Relaxed surfaces of Ag (Fm-3m)

Miller indices refer to the conventional cell with roughly a = 4.1 Å. A slab's termination, or an adsorbate's site, needn't be the most stable one. Unless it was free, the lattice is the bulk crystal's, which may come from another functional.

A (111) slab (Ag4), relaxed in RPBE:
4
Lattice="2.9776 0 0 -1.4888 2.5786 0 0 0 21.6935" pbc="T T F"
Ag 0 0 7.216
Ag 0 1.719 9.637
Ag 1.489 0.86 12.057
Ag 0 0 14.477

A (111) slab with H added as an adsorbate (Ag28H), relaxed in RPBE with the first 14 atoms held:
29
Lattice="-1.4888 7.7359 0 -7.4439 2.5786 0 0 0 21.6935" pbc="T T F"
Ag 0 0 5.966
Ag -4.466 2.579 5.966
Ag -1.489 2.579 5.966
Ag -5.955 5.157 5.966
Ag -2.978 5.157 5.966
Ag -7.444 7.736 5.966
Ag -4.466 7.736 5.966
Ag -2.978 1.719 8.387
Ag -7.444 4.298 8.387
Ag -4.466 4.298 8.387
Ag -1.489 4.298 8.387
Ag -5.955 6.876 8.387
Ag -2.978 6.876 8.387
Ag -7.444 9.455 8.387
Ag -1.473 0.848 10.813
Ag -5.966 3.426 10.815
Ag -2.975 3.457 10.813
Ag -7.449 6.033 10.815
Ag -4.45 6.013 10.815
Ag -1.489 6.017 10.77
Ag -5.973 8.588 10.813
Ag -1.476 2.536 13.228
Ag -4.436 2.611 13.228
Ag -5.955 5.157 13.225
Ag -4.509 7.746 13.228
Ag -2.975 5.161 13.292
Ag -7.448 7.736 13.292
Ag -8.931 10.311 13.292
H -1.489 6.017 14.188

A (111) slab with H added as an adsorbate (Ag28H), relaxed in RPBE with the first 14 atoms held:
29
Lattice="-1.4888 7.7359 0 -7.4439 2.5786 0 0 0 21.6935" pbc="T T F"
Ag 0 0 5.966
Ag -4.466 2.579 5.966
Ag -1.489 2.579 5.966
Ag -5.955 5.157 5.966
Ag -2.978 5.157 5.966
Ag -7.444 7.736 5.966
Ag -4.466 7.736 5.966
Ag -2.978 1.719 8.387
Ag -7.444 4.298 8.387
Ag -4.466 4.298 8.387
Ag -1.489 4.298 8.387
Ag -5.955 6.876 8.387
Ag -2.978 6.876 8.387
Ag -7.444 9.455 8.387
Ag -1.483 0.858 10.785
Ag -5.931 3.423 10.827
Ag -2.982 3.443 10.786
Ag -7.472 5.999 10.827
Ag -4.47 6.047 10.826
Ag -1.489 6.015 10.798
Ag -5.959 8.589 10.789
Ag -7.404 2.567 13.218
Ag -5.958 5.157 13.231
Ag -2.991 5.196 13.218
Ag -7.472 7.704 13.221
Ag -4.467 2.582 13.294
Ag -1.492 2.574 13.29
Ag -4.467 7.734 13.293
H -2.978 1.718 14.168

A (111) slab with H added as an adsorbate (Ag28H), relaxed in RPBE with the first 14 atoms held:
29
Lattice="-1.4888 7.7359 0 -7.4439 2.5786 0 0 0 21.6935" pbc="T T F"
Ag 0 0 5.966
Ag -4.466 2.579 5.966
Ag -1.489 2.579 5.966
Ag -5.955 5.157 5.966
Ag -2.978 5.157 5.966
Ag -7.444 7.736 5.966
Ag -4.466 7.736 5.966
Ag -2.978 1.719 8.387
Ag -7.444 4.298 8.387
Ag -4.466 4.298 8.387
Ag -1.489 4.298 8.387
Ag -5.955 6.876 8.387
Ag -2.978 6.876 8.387
Ag -7.444 9.455 8.387
Ag -1.479 0.851 10.802
Ag -5.968 3.434 10.802
Ag -2.978 3.438 10.811
Ag -7.449 6.013 10.813
Ag -4.46 6.014 10.813
Ag -1.486 6.029 10.802
Ag -5.956 8.602 10.813
Ag 0 0 13.23
Ag -4.457 2.578 13.236
Ag -1.493 2.587 13.236
Ag -2.983 5.15 13.236
Ag -5.951 5.165 13.235
Ag -7.439 7.729 13.235
Ag -4.475 7.735 13.235
H 0 0 14.896

A (111) slab with CO added as an adsorbate (Ag28CO), relaxed in RPBE with the first 14 atoms held:
30
Lattice="-1.4888 7.7359 0 -7.4439 2.5786 0 0 0 21.6935" pbc="T T F"
Ag 0 0 5.966
Ag -4.466 2.579 5.966
Ag -1.489 2.579 5.966
Ag -5.955 5.157 5.966
Ag -2.978 5.157 5.966
Ag -7.444 7.736 5.966
Ag -4.466 7.736 5.966
Ag -2.978 1.719 8.387
Ag -7.444 4.298 8.387
Ag -4.466 4.298 8.387
Ag -1.489 4.298 8.387
Ag -5.955 6.876 8.387
Ag -2.978 6.876 8.387
Ag -7.444 9.455 8.387
Ag -1.473 0.849 10.832
Ag -5.971 3.429 10.832
Ag -2.978 3.437 10.773
Ag -7.443 6.011 10.788
Ag -4.462 6.019 10.788
Ag -1.488 6.033 10.831
Ag -5.96 8.597 10.788
Ag -4.44 2.571 13.205
Ag -1.496 2.603 13.205
Ag -2.997 5.136 13.204
Ag -5.944 5.174 13.21
Ag -7.433 7.715 13.208
Ag -4.488 7.735 13.209
Ag -1.489 7.735 13.31
C -1.496 7.699 15.504
O -1.508 7.665 16.65

A (111) slab with CO added as an adsorbate (Ag28CO), relaxed in RPBE with the first 14 atoms held:
30
Lattice="-1.4888 7.7359 0 -7.4439 2.5786 0 0 0 21.6935" pbc="T T F"
Ag 0 0 5.966
Ag -4.466 2.579 5.966
Ag -1.489 2.579 5.966
Ag -5.955 5.157 5.966
Ag -2.978 5.157 5.966
Ag -7.444 7.736 5.966
Ag -4.466 7.736 5.966
Ag -2.978 1.719 8.387
Ag -7.444 4.298 8.387
Ag -4.466 4.298 8.387
Ag -1.489 4.298 8.387
Ag -5.955 6.876 8.387
Ag -2.978 6.876 8.387
Ag -7.444 9.455 8.387
Ag -1.489 0.855 10.795
Ag -2.974 3.421 10.811
Ag -5.956 3.45 10.788
Ag -7.465 6.003 10.822
Ag -4.465 6.038 10.817
Ag -1.489 6.013 10.79
Ag -5.947 8.59 10.816
Ag -4.507 2.608 13.204
Ag -5.954 5.161 13.244
Ag -2.977 5.155 13.225
Ag -7.448 7.727 13.243
Ag -8.896 10.282 13.192
Ag -1.472 2.611 13.278
Ag -4.487 7.697 13.277
C -2.249 1.284 15.02
O -2.253 1.294 16.18

A (111) slab with CO added as an adsorbate (Ag28CO), relaxed in RPBE with the first 14 atoms held:
30
Lattice="-1.4888 7.7359 0 -7.4439 2.5786 0 0 0 21.6935" pbc="T T F"
Ag 0 0 5.966
Ag -4.466 2.579 5.966
Ag -1.489 2.579 5.966
Ag -5.955 5.157 5.966
Ag -2.978 5.157 5.966
Ag -7.444 7.736 5.966
Ag -4.466 7.736 5.966
Ag -2.978 1.719 8.387
Ag -7.444 4.298 8.387
Ag -4.466 4.298 8.387
Ag -1.489 4.298 8.387
Ag -5.955 6.876 8.387
Ag -2.978 6.876 8.387
Ag -7.444 9.455 8.387
Ag -1.493 0.862 10.805
Ag -5.933 3.433 10.815
Ag -2.978 3.433 10.805
Ag -7.459 6 10.815
Ag -4.473 6.039 10.815
Ag -1.489 6.017 10.788
Ag -5.951 8.598 10.805
Ag -5.955 5.157 13.25
Ag -2.975 5.175 13.219
Ag -7.46 7.729 13.219
Ag -8.919 10.304 13.219
Ag -4.501 2.599 13.265
Ag -1.454 2.598 13.265
Ag -4.466 7.696 13.265
C -2.978 1.719 14.895
O -2.978 1.719 16.06
